Relaxed structures from a DFT study of Mg on Zr's site in ZrN (Fm-3m)

They can include metastable forms and reference structures, such as a clean host or a free molecule. Learned potentials proposed many of the starting structures, and made any amorphous part.

A periodic cell (MgN64Zr63), relaxed in PBEsol:
128
Lattice="0 9.1045 9.1045 9.1045 0 9.1045 9.1045 9.1045 0" pbc="T T T"
N 2.276 2.28 2.278
Zr 4.548 2.299 2.252
N 4.55 4.554 2.27
Zr 6.85 4.556 2.297
N 6.824 6.827 2.278
Zr 6.86 9.106 2.285
N 9.102 9.106 2.251
Zr 11.344 9.106 2.285
Zr 2.295 2.254 4.55
N 9.102 6.838 4.546
Zr 6.806 6.853 4.55
Zr 11.399 6.853 4.549
N 6.832 9.106 4.543
N 11.372 9.106 4.542
N 9.103 11.374 4.546
Zr 4.55 0.001 4.552
N 4.55 2.272 4.552
Zr 6.806 2.254 4.554
N 2.269 4.554 4.552
Zr 4.55 4.554 4.552
N 6.832 4.554 4.552
Zr 9.102 4.554 4.552
N 4.55 6.835 4.552
Zr 9.102 9.106 4.577
N 6.824 2.28 6.826
N 9.102 4.545 6.834
Zr 2.251 4.556 6.807
N 4.55 4.554 6.833
Zr 6.85 4.551 6.807
Zr 11.355 4.551 6.807
N 2.276 6.827 6.825
N 6.82 6.823 6.821
N 11.385 6.824 6.821
N 4.544 9.106 6.836
Zr 6.848 9.106 6.804
N 9.102 9.106 6.839
Zr 11.356 9.106 6.804
N 13.66 9.106 6.836
N 6.82 11.388 6.822
N 11.385 11.388 6.821
N 9.102 13.667 6.834
Zr 4.552 2.298 6.851
Zr 9.102 2.287 6.862
Zr 4.548 6.809 6.851
Zr 9.102 6.806 6.851
Zr 13.657 6.809 6.851
Zr 9.102 11.406 6.851
Zr 9.102 15.925 6.862
Mg 9.102 0.001 9.104
N 9.102 2.253 9.104
N 6.834 4.548 9.104
N 11.371 4.548 9.104
Zr 4.55 4.554 9.104
Zr 9.102 4.579 9.104
Zr 13.655 4.554 9.104
N 4.541 6.836 9.104
N 9.102 6.841 9.104
N 13.663 6.836 9.104
Zr 2.284 6.864 9.104
Zr 6.802 6.852 9.104
Zr 11.402 6.852 9.104
Zr 15.921 6.864 9.104
N 2.249 9.106 9.104
Zr 4.575 9.106 9.104
N 6.837 9.106 9.104
Zr 9.102 9.106 9.104
N 11.367 9.106 9.104
Zr 13.629 9.106 9.104
N 15.955 9.106 9.104
Zr 2.284 11.348 9.104
Zr 15.921 11.348 9.104
N 4.541 11.376 9.104
Zr 6.802 11.36 9.104
N 9.102 11.371 9.104
Zr 11.402 11.36 9.104
N 13.663 11.376 9.104
Zr 9.102 13.633 9.104
N 6.834 13.664 9.104
N 11.371 13.664 9.104
N 9.102 15.959 9.104
Zr 9.102 2.287 11.346
Zr 9.102 15.925 11.346
N 9.102 4.545 11.374
Zr 6.85 4.552 11.401
Zr 11.355 4.552 11.401
Zr 4.548 6.809 11.356
N 6.82 6.824 11.387
Zr 9.103 6.806 11.358
N 11.385 6.824 11.387
Zr 13.657 6.809 11.357
N 4.544 9.106 11.372
Zr 6.848 9.106 11.404
N 9.102 9.106 11.369
Zr 11.356 9.106 11.404
N 13.66 9.106 11.372
N 6.82 11.388 11.386
Zr 9.103 11.406 11.358
N 11.385 11.388 11.386
Zr 13.657 11.403 11.357
N 15.929 11.384 11.382
N 9.102 13.667 11.374
Zr 11.355 13.66 11.401
N 13.655 13.658 11.375
N 11.381 15.932 11.382
Zr 9.102 9.106 13.631
Zr 9.102 4.554 13.656
N 9.103 6.838 13.662
Zr 6.806 6.853 13.658
Zr 11.4 6.854 13.658
N 6.832 9.106 13.665
N 11.372 9.106 13.665
Zr 13.655 9.106 13.656
N 9.103 11.374 13.662
Zr 11.399 11.358 13.658
N 13.655 11.377 13.656
Zr 15.91 11.359 13.654
N 11.374 13.658 13.656
Zr 13.655 13.658 13.656
N 15.936 13.658 13.656
N 13.655 15.94 13.656
Zr 6.86 9.106 15.922
Zr 11.344 9.106 15.923
N 11.381 11.384 15.93
N 13.655 13.658 15.938
Zr 15.954 13.66 15.911
N 15.929 15.932 15.93
N 9.102 9.106 15.957
Zr 13.652 11.403 15.956
